Relaxed point defects in SnS (Cmcm)

Each is one defect in a periodic cell, named by the atoms that it adds and removes. Nearby atoms may have rearranged, and its site needn't be the most stable one. Unless it was free, the lattice is the bulk crystal's, which may come from another functional.

Cl in place of one S atom (ClS23Sn24, charge +1), relaxed in r2SCAN+rVV10:
48
Lattice="0 -11.5658 0 -6.093 -5.7829 8.126 -6.093 -5.7829 -8.126" pbc="T T T"
Sn -6.454 -16.063 -7.115
Cl -6.048 -13.419 -7.119
S -8.135 -15.531 -5.112
S -6.109 -9.719 -5.063
Sn -5.773 -7.188 -5.089
S -4.101 -3.899 -5.083
Sn -7.986 -12.977 -4.882
S -8.067 -19.187 -3.054
Sn -4.388 -10.19 -3.053
Sn -2.347 -4.38 -3.085
Sn -6.376 -15.952 -3.029
S -6.072 -13.395 -3.038
Sn -8.439 -10.162 -3.02
S -3.979 -7.624 -3.019
Sn -1.893 -7.196 -1.222
Sn -9.777 -18.695 -1.07
S -8.159 -15.517 -1.007
Sn -7.8 -12.956 -0.988
Sn -3.76 -12.957 -1.005
S -2.05 -9.751 -0.993
S -10.192 -9.681 -1.024
S -6.133 -9.728 -1.03
Sn -5.812 -7.176 -0.983
S -4.085 -3.941 -1.024
S -8.053 -19.177 1.005
Sn -6.397 -15.966 1.007
Sn -10.429 -15.942 1.012
S -10.107 -13.377 1.007
S -6.022 -13.413 1.008
S -1.963 -13.375 1.011
Sn -8.456 -10.166 1.01
Sn -4.399 -10.181 1.014
S -4.028 -7.626 1.007
Sn -2.32 -4.394 1.008
S -8.158 -15.516 3.025
Sn -7.803 -12.954 3.013
Sn -3.761 -12.956 3.032
Sn -5.809 -7.176 3.007
S -4.086 -3.941 3.045
Sn -9.783 -18.697 3.096
S -6.14 -9.727 3.054
S -3.983 -7.624 5.035
S -8.067 -19.187 5.07
Sn -6.375 -15.949 5.052
S -6.073 -13.392 5.051
Sn -4.388 -10.193 5.069
S -6.11 -9.716 7.082
Sn -5.773 -7.184 7.119

Cl in place of one S atom (ClS23Sn24, charge -1), loosely relaxed in r2SCAN+rVV10:
48
Lattice="0 -11.5658 0 -6.093 -5.7829 8.126 -6.093 -5.7829 -8.126" pbc="T T T"
Sn -6.676 -15.775 -7.105
Cl -5.499 -12.563 -7.123
Sn -7.912 -13.332 -5.333
S -6.09 -9.609 -5.204
S -4.098 -15.433 -5.103
Sn -5.753 -7.032 -5.147
S -8.317 -15.844 -4.945
S -6.087 -13.415 -3.204
S -8.011 -7.706 -3.17
Sn -8.472 -10.237 -3.055
Sn -4.402 -10.136 -3.112
S -4.015 -7.562 -3.055
Sn -6.358 -15.963 -3.021
Sn -2.391 -4.457 -3.047
Sn -9.686 -18.672 -1.1
S -8.096 -15.47 -1.069
Sn -7.737 -12.92 -1.116
S -2.22 -10.037 -1.137
S -6.18 -9.709 -1.081
Sn -5.817 -7.165 -1.063
S -10.187 -21.223 -0.993
Sn -3.786 -12.97 -1.022
S -4.107 -3.986 -1.002
Sn -1.819 -7.526 -0.781
Sn -6.376 -15.954 1.013
Sn -10.361 -15.757 1.013
S -6.06 -13.404 1.015
S -2.085 -13.384 1.021
S -10.057 -13.092 1.015
Sn -8.506 -10.205 1.013
Sn -4.574 -10.241 1.014
S -4.132 -7.696 1.018
S -8.016 -7.636 1.014
Sn -2.233 -4.398 1.015
S -4.108 -3.994 3.045
Sn -9.691 -18.669 3.134
S -8.097 -15.474 3.101
Sn -3.787 -12.972 3.061
Sn -7.739 -12.924 3.143
S -6.179 -9.709 3.116
Sn -5.814 -7.164 3.099
Sn -6.36 -15.964 5.051
Sn -4.408 -10.126 5.146
S -4.016 -7.552 5.088
S -6.089 -13.415 5.236
S -8.019 -7.71 5.195
S -6.101 -9.599 7.247
Sn -5.755 -7.02 7.186

Cl in place of one S atom (ClS23Sn24, charge +1), relaxed in HSE06:
48
Lattice="0 -11.5658 0 -6.093 -5.7829 8.126 -6.093 -5.7829 -8.126" pbc="T T T"
Sn -6.472 -16.049 -7.116
Cl -6.037 -13.427 -7.12
S -8.136 -15.529 -5.109
S -6.104 -9.704 -5.061
Sn -5.762 -7.187 -5.095
S -4.097 -3.894 -5.081
Sn -7.99 -12.983 -4.872
S -8.066 -19.192 -3.056
Sn -2.353 -4.375 -3.089
Sn -6.383 -15.95 -3.024
S -6.077 -13.4 -3.035
Sn -8.445 -10.157 -3.017
Sn -4.393 -10.191 -3.047
S -3.981 -7.634 -3.019
Sn -1.897 -7.201 -1.232
Sn -9.768 -18.702 -1.073
S -8.157 -15.506 -1.005
Sn -7.792 -12.957 -0.983
Sn -3.748 -12.958 -1.002
S -10.189 -9.675 -1.025
S -6.135 -9.725 -1.028
S -2.045 -9.747 -0.996
Sn -5.807 -7.181 -0.975
S -4.082 -3.933 -1.026
S -8.061 -19.185 1.006
Sn -6.404 -15.965 1.008
Sn -10.432 -15.936 1.011
S -10.112 -13.385 1.007
S -6.025 -13.423 1.008
S -1.957 -13.378 1.009
Sn -8.463 -10.163 1.01
Sn -4.402 -10.174 1.011
S -4.04 -7.634 1.008
Sn -2.331 -4.39 1.008
S -8.156 -15.506 3.025
Sn -7.794 -12.958 3.008
Sn -3.749 -12.959 3.027
S -6.138 -9.724 3.05
Sn -5.805 -7.181 3.001
S -4.082 -3.934 3.049
Sn -9.772 -18.705 3.098
Sn -6.383 -15.95 5.045
S -3.983 -7.634 5.034
S -8.068 -19.194 5.071
S -6.079 -13.399 5.05
Sn -4.397 -10.192 5.066
S -6.104 -9.703 7.084
Sn -5.763 -7.186 7.121

Cl in place of one S atom (ClS23Sn24, atomic moments summing to 0.5 μB), relaxed in HSE06:
48
Lattice="0 -11.5658 0 -6.093 -5.7829 8.126 -6.093 -5.7829 -8.126" pbc="T T T"
Sn -6.41 -16.032 -7.113
Cl -6.066 -13.274 -7.111
S -8.122 -15.54 -5.121
S -6.105 -9.742 -5.065
Sn -5.814 -7.191 -5.117
S -4.091 -3.9 -5.084
Sn -8.017 -12.973 -4.893
S -8.066 -19.154 -3.058
Sn -2.342 -4.355 -3.076
Sn -6.378 -15.928 -3.035
S -6.077 -13.374 -3.034
Sn -4.378 -10.16 -3.047
Sn -8.431 -10.132 -3.022
S -3.982 -7.597 -3.017
Sn -1.921 -7.191 -1.204
Sn -9.783 -18.697 -1.073
S -8.142 -15.501 -1
Sn -7.806 -12.946 -0.988
Sn -3.766 -12.949 -0.991
S -2.033 -9.756 -0.971
S -10.183 -9.68 -1.004
S -6.113 -9.724 -1.018
Sn -5.815 -7.171 -0.987
S -4.072 -3.941 -1.015
S -8.054 -19.143 1.014
Sn -10.425 -15.941 1.014
Sn -6.377 -15.942 1.012
S -10.128 -13.366 1.016
S -6.029 -13.387 1.016
S -1.952 -13.354 1.019
Sn -8.429 -10.135 1.014
Sn -4.332 -10.145 1.016
S -4.031 -7.576 1.015
Sn -2.298 -4.393 1.013
S -8.139 -15.503 3.034
Sn -7.811 -12.946 3.024
Sn -3.769 -12.946 3.028
Sn -5.817 -7.173 3.021
Sn -9.789 -18.697 3.108
S -6.117 -9.727 3.054
S -4.072 -3.942 3.05
S -3.985 -7.6 5.047
S -8.068 -19.159 5.087
Sn -6.375 -15.926 5.061
S -6.076 -13.373 5.061
Sn -4.382 -10.163 5.075
S -6.103 -9.737 7.101
Sn -5.807 -7.187 7.153

Cl in place of one S atom (ClS23Sn24, charge -1), relaxed in HSE06:
48
Lattice="0 -11.5658 0 -6.093 -5.7829 8.126 -6.093 -5.7829 -8.126" pbc="T T T"
Sn -6.668 -15.785 -7.104
Cl -5.503 -12.561 -7.126
Sn -7.928 -13.331 -5.329
S -6.09 -9.597 -5.207
S -4.094 -15.422 -5.1
Sn -5.757 -7.026 -5.141
S -8.313 -15.84 -4.944
S -6.086 -13.42 -3.193
S -8.017 -7.719 -3.154
Sn -8.476 -10.233 -3.054
Sn -4.401 -10.123 -3.107
S -4.023 -7.57 -3.056
Sn -6.356 -15.945 -3.014
Sn -2.391 -4.45 -3.049
Sn -9.683 -18.669 -1.095
S -8.092 -15.473 -1.063
Sn -7.75 -12.94 -1.112
S -2.217 -10.036 -1.137
S -6.166 -9.708 -1.074
Sn -5.819 -7.181 -1.058
S -10.183 -21.21 -0.995
Sn -3.782 -12.983 -1.027
S -4.1 -3.972 -1.005
Sn -1.833 -7.529 -0.784
Sn -6.368 -15.936 1.013
Sn -10.362 -15.743 1.012
S -6.051 -13.408 1.015
S -2.097 -13.396 1.021
S -10.064 -13.1 1.016
Sn -4.56 -10.255 1.015
Sn -8.519 -10.2 1.013
S -8.016 -7.652 1.013
S -4.141 -7.72 1.017
Sn -2.208 -4.376 1.014
S -4.101 -3.975 3.048
Sn -9.688 -18.666 3.127
S -8.095 -15.477 3.098
Sn -3.783 -12.983 3.064
Sn -7.753 -12.943 3.138
S -6.168 -9.708 3.111
Sn -5.816 -7.179 3.093
Sn -6.355 -15.944 5.044
Sn -4.406 -10.114 5.141
S -4.025 -7.56 5.089
S -6.091 -13.418 5.225
S -8.024 -7.721 5.178
S -6.102 -9.586 7.248
Sn -5.756 -7.013 7.182

One interstitial Al atom (AlS24Sn24, charge +3), loosely relaxed in r2SCAN+rVV10:
49
Lattice="0 -11.5658 0 -6.093 -5.7829 8.126 -6.093 -5.7829 -8.126" pbc="T T T"
Sn -6.223 -15.961 -7.001
S -6.033 -13.409 -7.007
S -8.158 -15.549 -5.053
S -6.203 -9.736 -5.114
Sn -5.762 -7.184 -5.128
S -4.093 -3.959 -5.091
Sn -7.893 -12.985 -4.99
S -8.083 -19.134 -3.051
Sn -6.326 -15.948 -3.049
S -6.061 -13.333 -3.048
Sn -4.75 -10.515 -3.049
Sn -8.285 -10.109 -3.049
S -4.053 -7.708 -3.048
Sn -7.891 -12.988 -1.101
Sn -9.812 -18.679 -1.012
S -8.16 -15.551 -1.043
Sn -3.709 -12.984 -1.024
S -2.11 -9.753 -0.988
S -10.193 -9.686 -1.033
S -6.204 -9.736 -0.98
Sn -5.765 -7.184 -0.963
S -4.092 -3.963 -1.002
Sn -1.723 -7.08 -0.642
Sn -6.23 -15.965 0.904
S -6.032 -13.413 0.909
S -8.082 -19.159 0.976
Sn -10.382 -15.988 1.009
S -10.124 -13.427 1.004
Sn -4.286 -10.207 1.015
S -4.03 -7.645 1.022
Sn -2.234 -4.356 0.978
S -1.989 -13.377 1.051
Sn -8.323 -10.138 1.051
Sn -7.811 -12.863 2.674
S -8.201 -15.535 3.017
Sn -3.719 -12.895 3.044
S -6.152 -9.774 3.011
Sn -5.858 -7.233 3.047
Sn -9.801 -18.762 3.057
S -4.099 -3.903 3.064
Sn -5.687 -16.096 5.081
Al -8.264 -14.689 5.078
S -6.309 -13.487 5.076
Sn -8.325 -10.228 5.078
Sn -4.273 -10.148 5.078
S -8.065 -7.664 5.075
S -4.047 -7.595 5.076
S -6.154 -9.771 7.143
Sn -5.859 -7.231 7.114

One interstitial Al atom (AlS24Sn24, charge +1), loosely relaxed in r2SCAN+rVV10:
49
Lattice="0 -11.5658 0 -6.093 -5.7829 8.126 -6.093 -5.7829 -8.126" pbc="T T T"
S -6.032 -13.38 -7.056
Sn -6.205 -15.925 -6.977
S -8.207 -15.581 -5.148
S -6.228 -9.573 -5.122
Sn -5.7 -7.086 -5.129
S -4.079 -4.004 -5.142
Sn -7.735 -13.017 -4.943
S -8.116 -19.078 -3.061
Sn -6.639 -16.298 -3.062
S -6.065 -13.856 -3.059
Sn -5.361 -11.001 -3.105
Sn -8.441 -10.074 -3.056
Al -3.282 -9.391 -3.067
S -3.99 -7.262 -3.061
Sn -2.321 -4.408 -3.058
S -2.032 -9.661 -1.183
Sn -7.745 -13.025 -1.145
S -10.208 -21.228 -0.965
Sn -9.81 -18.668 -1.017
S -8.209 -15.58 -0.966
Sn -3.702 -12.996 -1.021
S -6.228 -9.615 -1.024
Sn -5.731 -7.118 -0.998
S -4.075 -3.992 -0.984
Sn -1.585 -7.088 -0.94
Sn -6.192 -15.932 0.863
S -6.029 -13.386 0.934
S -1.984 -13.382 0.941
S -8.077 -19.182 1.046
Sn -10.419 -15.915 0.996
S -10.051 -13.366 0.999
Sn -8.35 -10.19 0.961
Sn -4.318 -10.134 0.993
S -3.97 -7.587 0.977
Sn -2.247 -4.39 1.032
Sn -9.795 -18.793 3.01
S -4.108 -15.437 2.964
Sn -7.654 -12.861 2.962
Sn -3.701 -12.878 3.017
S -6.099 -9.695 2.998
Sn -5.737 -7.144 3.019
S -8.119 -15.434 3.174
S -8.078 -19.195 5.051
Sn -6.077 -15.886 5.055
S -5.966 -13.318 5.066
Sn -4.387 -10.167 5.059
S -4.008 -7.623 5.059
S -6.106 -9.685 7.121
Sn -5.736 -7.132 7.108

One interstitial Al atom (AlS24Sn24, charge +2, atomic moments summing to 0.6 μB), relaxed in r2SCAN+rVV10:
49
Lattice="0 -11.5658 0 -6.093 -5.7829 8.126 -6.093 -5.7829 -8.126" pbc="T T T"
S -6.03 -13.385 -7.079
Sn -6.192 -15.93 -6.946
S -6.225 -9.661 -5.157
S -8.158 -15.557 -5.122
Sn -7.883 -12.998 -5.068
Sn -5.745 -7.137 -5.118
S -4.115 -3.963 -5.102
S -8.075 -19.155 -3.065
Sn -6.479 -16.106 -3.066
S -6.133 -13.532 -3.062
Sn -5.295 -10.934 -3.071
Sn -8.497 -10.127 -3.066
Al -3.18 -9.345 -3.064
S -4.012 -7.286 -3.062
Sn -2.301 -4.401 -3.065
S -2.026 -9.672 -1.174
Sn -9.791 -18.678 -1.04
S -8.159 -15.555 -1.005
Sn -7.879 -12.996 -1.049
Sn -3.679 -12.98 -1.003
S -10.19 -9.671 -1.003
S -6.228 -9.665 -0.972
Sn -5.751 -7.14 -1.003
Sn -1.556 -7.078 -0.956
S -4.113 -3.966 -1.023
Sn -6.197 -15.932 0.819
S -6.029 -13.386 0.95
S -1.975 -13.405 0.947
S -8.072 -19.189 1.046
Sn -10.416 -15.955 0.985
S -10.081 -13.403 1.018
Sn -8.368 -10.186 0.987
Sn -4.321 -10.172 1.003
S -3.989 -7.619 0.973
Sn -2.275 -4.402 1.007
Sn -9.775 -18.759 3.002
Sn -7.644 -12.859 2.96
Sn -3.693 -12.891 3.041
S -6.099 -9.731 3.006
Sn -5.765 -7.169 3.02
S -4.093 -3.885 3.001
S -8.12 -15.452 3.171
S -8.07 -19.19 5.056
Sn -6.066 -15.921 5.059
S -5.958 -13.342 5.06
Sn -4.365 -10.186 5.06
S -4.006 -7.64 5.059
S -6.101 -9.726 7.113
Sn -5.763 -7.165 7.112

One interstitial Ni atom (NiS24Sn24, charge +2), relaxed in r2SCAN+rVV10:
49
Lattice="0 -11.5658 0 -6.093 -5.7829 8.126 -6.093 -5.7829 -8.126" pbc="T T T"
Sn -6.371 -16.003 -7.052
S -6.095 -13.384 -7.135
S -8.16 -15.485 -5.09
S -6.129 -9.733 -5.077
S -4.087 -15.427 -5.043
Sn -7.834 -12.926 -4.991
Sn -5.884 -7.172 -5.049
Sn -6.425 -15.958 -3.051
Sn -8.382 -10.158 -3.051
S -4.06 -7.59 -3.05
S -8.114 -19.177 -3.05
S -6.059 -13.394 -3.05
Sn -4.357 -10.184 -3.049
Sn -2.375 -4.344 -3.048
S -4.086 -15.427 -1.051
Sn -7.833 -12.927 -1.105
Sn -9.95 -18.742 -1.043
S -8.16 -15.486 -1.003
Sn -3.711 -12.877 -1.005
S -2.021 -9.851 -1.012
S -10.15 -9.753 -0.974
S -6.13 -9.735 -1.015
Sn -5.885 -7.173 -1.046
Sn -1.907 -7.344 -0.647
S -3.978 -7.564 0.926
S -8.085 -19.186 1.039
Sn -10.452 -15.955 0.999
Sn -6.369 -16.002 0.955
S -6.093 -13.382 1.037
S -1.99 -13.401 0.988
Sn -4.358 -10.172 1.028
Sn -2.311 -4.365 0.973
S -10.069 -13.348 1.098
Sn -8.408 -10.15 1.053
Sn -7.999 -13.128 2.675
Sn -9.807 -18.661 3.036
S -8.116 -15.634 3.04
S -6.101 -9.666 3.039
S -4.052 -3.972 3.002
Sn -3.856 -12.959 3.075
Sn -5.792 -7.132 3.118
S -8.039 -19.159 5.076
Sn -6.298 -15.885 5.075
S -6.013 -13.372 5.076
Ni -8.086 -12.576 5.077
Sn -4.389 -10.201 5.076
S -3.995 -7.628 5.076
Sn -5.791 -7.132 7.041
S -6.102 -9.666 7.114

One interstitial Ni atom (NiS24Sn24, charge +4), loosely relaxed in r2SCAN+rVV10:
49
Lattice="0 -11.5658 0 -6.093 -5.7829 8.126 -6.093 -5.7829 -8.126" pbc="T T T"
Sn -6.379 -15.922 -6.95
S -5.983 -13.342 -7.011
Sn -5.843 -7.3 -5.093
S -8.173 -15.505 -5.021
Sn -7.794 -12.917 -5.027
S -4.008 -3.83 -5.037
S -5.943 -9.903 -4.941
S -8.112 -19.192 -3.115
Sn -8.47 -10.218 -3.111
Sn -6.399 -15.943 -3.042
S -6.011 -13.368 -3.013
Sn -4.239 -10.187 -2.977
S -3.892 -7.658 -3.003
Sn -9.909 -18.776 -1.18
S -8.209 -15.532 -1.111
Sn -7.83 -12.948 -1.05
S -10.296 -9.794 -1.127
S -6.032 -9.787 -1.12
Sn -1.742 -7.043 -1.079
Sn -5.788 -7.202 -1.048
S -4.061 -3.953 -0.968
Sn -3.894 -12.96 -0.924
S -2.069 -9.603 -0.711
S -8.115 -7.752 0.698
Sn -6.302 -15.956 0.907
Sn -10.375 -15.951 0.989
S -10.184 -13.403 0.984
S -6.132 -13.4 0.966
Sn -4.392 -10.149 1.042
Sn -2.356 -4.404 1.043
S -1.977 -13.389 1.109
Sn -8.445 -10.306 1.09
S -4.148 -7.566 1.109
Sn -9.849 -18.708 2.547
S -8.197 -15.645 2.75
Sn -3.805 -12.977 3.026
S -6.292 -9.687 2.998
Sn -5.942 -7.156 2.965
S -4.169 -3.988 3.012
Sn -7.93 -13.051 3.093
Ni -8.144 -17.348 4.061
S -4.242 -7.458 4.935
S -6.184 -13.513 5.035
Sn -8.35 -10.086 5.017
Sn -4.353 -10.06 5.08
S -8.085 -19.056 5.368
Sn -6.423 -15.985 5.556
S -6.089 -9.733 7.138
Sn -5.908 -7.183 7.131

One interstitial Ni atom (NiS24Sn24), loosely relaxed in r2SCAN+rVV10:
49
Lattice="0 -11.5658 0 -6.093 -5.7829 8.126 -6.093 -5.7829 -8.126" pbc="T T T"
S -6.095 -13.447 -7.132
Sn -6.437 -15.997 -7.039
S -8.185 -15.506 -5.05
S -4.059 -15.402 -5.071
Sn -7.856 -12.953 -5.09
S -6.097 -9.814 -5.081
Sn -5.792 -7.269 -5.054
S -8.089 -19.204 -3.076
Sn -6.337 -15.924 -3.07
S -6.075 -13.36 -3.059
Sn -8.434 -10.191 -3.061
S -3.967 -7.774 -3.069
Sn -4.312 -10.335 -2.993
Sn -9.847 -18.707 -1.102
S -8.153 -15.528 -1.068
Sn -7.876 -12.966 -1.051
Sn -5.756 -7.204 -1.062
S -10.179 -9.695 -1.001
S -6.17 -9.734 -0.963
Sn -1.797 -7.171 -0.997
S -4.085 -3.957 -1.033
Sn -3.858 -12.975 -0.936
S -2.098 -9.738 -0.892
S -8.092 -19.181 0.895
Sn -6.328 -15.939 0.928
Sn -10.418 -15.938 1.016
S -10.131 -13.393 1.017
S -6.103 -13.396 1.038
Sn -8.379 -10.184 0.978
S -4.02 -7.614 0.966
Sn -2.302 -4.386 1.036
S -2.038 -13.388 1.07
Sn -4.431 -10.141 1.052
Sn -9.966 -18.664 2.736
S -8.23 -15.618 2.784
Sn -5.885 -7.034 2.965
Sn -7.89 -13.034 3.123
Sn -3.844 -12.987 3.062
S -6.225 -9.589 3.074
S -4.114 -3.985 3.055
Ni -8.164 -17.347 4.06
Sn -8.377 -10.095 4.988
Sn -4.394 -10.079 5.04
S -6.128 -13.512 5.077
S -4.079 -7.533 5.076
S -8.049 -19.077 5.335
Sn -6.328 -16.039 5.36
S -6.14 -9.732 7.113
Sn -5.851 -7.19 7.099

One interstitial Ni atom (NiS24Sn24, charge +1, atomic moments summing to 0.8 μB), relaxed in r2SCAN+rVV10:
49
Lattice="0 -11.5658 0 -6.093 -5.7829 8.126 -6.093 -5.7829 -8.126" pbc="T T T"
S -6.034 -13.386 -7.073
Sn -6.411 -15.957 -7.004
Sn -7.848 -12.938 -5.06
S -6.069 -9.818 -5.058
Sn -5.797 -7.256 -5.064
S -4.045 -3.856 -5.063
S -8.183 -15.493 -5.042
S -8.094 -19.214 -3.087
Sn -6.351 -15.921 -3.059
S -6.047 -13.346 -3.062
Sn -8.435 -10.204 -3.081
Sn -4.352 -10.295 -2.998
S -3.947 -7.745 -3.048
Sn -9.869 -18.735 -1.131
S -8.17 -15.512 -1.089
S -10.242 -9.744 -1.059
Sn -5.756 -7.192 -1.068
Sn -7.847 -12.957 -1.041
S -6.148 -9.739 -1
Sn -1.781 -7.126 -1.008
S -4.087 -3.951 -1.026
Sn -3.848 -12.967 -0.928
S -2.068 -9.68 -0.832
S -8.119 -19.237 0.828
Sn -6.341 -15.95 0.922
Sn -10.407 -15.947 1.002
S -10.151 -13.401 0.994
S -6.102 -13.401 1.023
Sn -8.406 -10.226 0.988
S -4.04 -7.611 0.997
Sn -2.332 -4.395 1.033
S -2.02 -13.405 1.084
Sn -4.43 -10.157 1.063
Sn -9.918 -18.728 2.687
S -8.232 -15.604 2.782
Sn -3.831 -12.994 3.048
S -6.241 -9.612 3.049
Sn -5.839 -7.067 2.982
Sn -7.9 -13.031 3.105
S -4.142 -4.003 3.056
Ni -8.149 -17.352 4.057
Sn -8.374 -10.104 5.01
S -6.143 -13.494 5.06
Sn -4.39 -10.097 5.051
S -4.116 -7.531 5.052
S -8.048 -19.096 5.336
Sn -6.372 -15.973 5.419
S -6.123 -9.727 7.125
Sn -5.873 -7.184 7.116

One interstitial Ni atom (NiS24Sn24, charge +3, atomic moments summing to 0.9 μB), loosely relaxed in r2SCAN+rVV10:
49
Lattice="0 -11.5658 0 -6.093 -5.7829 8.126 -6.093 -5.7829 -8.126" pbc="T T T"
Sn -6.381 -15.933 -6.973
S -6.011 -13.36 -7.034
Sn -5.843 -7.25 -5.098
S -8.168 -15.498 -5.032
Sn -7.829 -12.923 -5.043
S -6.024 -9.832 -4.999
S -4.013 -3.846 -5.047
S -8.114 -19.204 -3.102
Sn -8.446 -10.216 -3.093
Sn -6.374 -15.937 -3.05
S -6.043 -13.355 -3.028
Sn -4.312 -10.227 -3.012
S -3.928 -7.684 -3.023
Sn -9.904 -18.764 -1.156
S -8.196 -15.533 -1.104
S -10.267 -9.774 -1.1
S -6.076 -9.769 -1.083
Sn -5.786 -7.189 -1.057
Sn -1.776 -7.09 -1.062
Sn -7.845 -12.951 -1.039
S -4.07 -3.954 -0.998
Sn -3.876 -12.961 -0.942
S -2.059 -9.655 -0.766
S -8.13 -19.263 0.758
Sn -6.311 -15.955 0.935
Sn -10.383 -15.95 1.001
S -10.177 -13.401 0.984
S -6.119 -13.397 0.988
Sn -2.339 -4.398 1.03
S -1.994 -13.384 1.098
Sn -8.408 -10.261 1.064
Sn -4.402 -10.16 1.052
S -4.107 -7.582 1.072
Sn -9.9 -18.704 2.618
S -8.212 -15.607 2.753
Sn -3.82 -12.982 3.037
S -6.259 -9.667 3.015
Sn -5.872 -7.124 3
S -4.141 -3.998 3.02
Sn -7.916 -13.032 3.086
Ni -8.14 -17.349 4.059
S -6.174 -13.502 5.041
Sn -8.36 -10.104 5.032
S -4.162 -7.524 4.994
Sn -4.347 -10.107 5.084
S -8.067 -19.093 5.362
Sn -6.381 -15.992 5.5
S -6.1 -9.732 7.13
Sn -5.898 -7.184 7.118

One interstitial Co atom (CoS24Sn24, charge +3, atomic moments summing to 1.8 μB), loosely relaxed in r2SCAN+rVV10:
49
Lattice="0 -11.5658 0 -6.093 -5.7829 8.126 -6.093 -5.7829 -8.126" pbc="T T T"
Sn -6.353 -16.006 -7.054
S -6.078 -13.398 -7.094
S -8.151 -15.505 -5.084
S -6.103 -9.73 -5.054
Sn -5.875 -7.172 -5.051
S -4.06 -15.405 -5.045
Sn -7.831 -12.926 -4.965
Sn -4.332 -10.161 -3.051
Sn -8.368 -10.12 -3.051
S -8.109 -19.131 -3.048
Sn -6.443 -15.967 -3.049
S -6.05 -13.411 -3.049
S -4.075 -7.569 -3.049
Sn -2.401 -4.362 -3.048
Sn -7.828 -12.928 -1.131
Sn -9.943 -18.723 -1.044
S -8.152 -15.506 -1.006
S -4.059 -15.408 -1.048
Sn -3.65 -12.851 -1.01
S -1.984 -9.856 -1.006
S -10.13 -9.731 -0.962
S -6.102 -9.735 -1.04
Sn -5.877 -7.176 -1.045
Sn -1.885 -7.334 -0.598
S -3.979 -7.585 0.909
S -8.045 -19.167 1.037
Sn -10.431 -15.974 0.991
Sn -6.352 -16.002 0.954
S -6.074 -13.393 0.997
S -1.95 -13.386 0.992
Sn -4.337 -10.192 1.031
Sn -8.394 -10.136 1.047
Sn -2.296 -4.354 0.978
S -10.072 -13.37 1.12
Sn -7.977 -13.117 2.624
Sn -9.745 -18.632 3.04
S -8.077 -15.639 3.035
S -6.058 -9.652 3.02
S -4.033 -3.949 2.993
Sn -3.848 -12.94 3.071
Sn -5.788 -7.115 3.113
Sn -6.268 -15.866 5.074
S -5.914 -13.348 5.076
Co -8.054 -12.633 5.076
Sn -4.367 -10.185 5.076
S -7.992 -7.638 5.076
S -3.978 -7.62 5.078
Sn -5.786 -7.116 7.042
S -6.06 -9.651 7.133

One interstitial Co atom (CoS24Sn24, charge +1, atomic moments summing to 1.9 μB), loosely relaxed in r2SCAN+rVV10:
49
Lattice="0 -11.5658 0 -6.093 -5.7829 8.126 -6.093 -5.7829 -8.126" pbc="T T T"
Sn -6.399 -15.972 -6.972
S -5.995 -13.392 -7.043
Sn -5.794 -7.254 -5.101
S -4.029 -3.885 -5.078
S -8.178 -15.489 -5.029
Sn -7.815 -12.93 -5.029
S -6.026 -9.822 -5.01
S -8.095 -19.216 -3.102
Sn -8.48 -10.21 -3.104
Sn -6.383 -15.932 -3.039
S -6.013 -13.372 -3.047
Sn -4.304 -10.242 -3.022
S -3.921 -7.701 -3.038
Sn -9.875 -18.729 -1.166
S -10.284 -21.307 -1.084
S -8.195 -15.511 -1.105
S -6.071 -9.77 -1.082
Sn -5.787 -7.193 -1.054
Sn -7.819 -12.957 -1.043
Sn -1.764 -7.086 -1.043
S -4.084 -3.962 -0.994
Sn -3.83 -12.975 -0.95
S -2.054 -9.633 -0.772
S -8.135 -19.281 0.773
Sn -6.355 -15.951 0.939
Sn -10.37 -15.931 1.012
S -10.151 -13.383 0.973
S -6.105 -13.395 0.99
Sn -8.429 -10.265 1.01
Sn -4.401 -10.16 1.043
Sn -2.369 -4.394 1.035
S -1.985 -13.406 1.1
S -4.117 -7.583 1.079
Sn -9.925 -18.742 2.661
S -8.238 -15.553 2.757
Sn -3.791 -12.982 3.034
S -6.265 -9.654 3.039
Sn -5.89 -7.112 3.009
S -4.172 -3.975 3.041
Sn -7.915 -13.01 3.076
Co -8.15 -17.349 4.061
Sn -8.357 -10.121 5.031
S -4.16 -7.521 5.003
S -6.158 -13.475 5.066
Sn -4.388 -10.09 5.088
S -8.04 -19.146 5.362
Sn -6.374 -15.964 5.463
S -6.128 -9.748 7.141
Sn -5.908 -7.201 7.106

One interstitial Co atom (CoS24Sn24, charge -1), loosely relaxed in r2SCAN+rVV10:
49
Lattice="0 -11.5658 0 -6.093 -5.7829 8.126 -6.093 -5.7829 -8.126" pbc="T T T"
S -6.129 -13.444 -7.164
Sn -6.419 -15.982 -7.031
S -4.046 -15.349 -5.081
Sn -7.86 -12.953 -5.098
S -6.103 -9.828 -5.102
S -8.178 -15.503 -5.045
Sn -5.789 -7.289 -5.048
S -8.101 -19.206 -3.082
Sn -6.283 -15.912 -3.078
S -6.086 -13.346 -3.062
S -3.955 -7.805 -3.094
Sn -4.155 -10.398 -2.952
Sn -8.427 -10.191 -3.044
Sn -9.873 -18.721 -1.106
S -8.124 -15.547 -1.083
Sn -7.916 -12.982 -1.084
Sn -5.753 -7.227 -1.062
S -10.144 -9.697 -0.966
Sn -1.838 -7.171 -0.977
S -4.094 -3.96 -1.038
Sn -3.885 -12.983 -0.92
S -2.13 -9.751 -0.867
S -6.187 -9.74 -0.941
S -8.062 -19.17 0.867
Sn -6.298 -15.924 0.913
S -3.998 -7.61 0.934
Sn -10.403 -15.936 1.039
S -10.134 -13.374 1.016
S -6.095 -13.386 1.038
Sn -8.339 -10.185 0.966
S -2.063 -13.366 1.084
Sn -4.436 -10.119 1.051
Sn -2.268 -4.367 1.065
Sn -9.901 -18.592 2.719
S -8.215 -15.649 2.745
Sn -6.059 -6.956 2.915
Sn -3.902 -13.001 3.066
S -6.232 -9.546 3.097
S -4.097 -4.002 3.055
Sn -7.905 -13.067 3.161
Co -8.15 -17.351 4.055
Sn -8.359 -10.069 4.957
Sn -4.393 -10.063 5.034
S -6.135 -13.57 5.085
S -4.073 -7.524 5.103
S -8.07 -19.048 5.372
Sn -6.395 -16.115 5.391
S -6.138 -9.758 7.105
Sn -5.872 -7.196 7.082
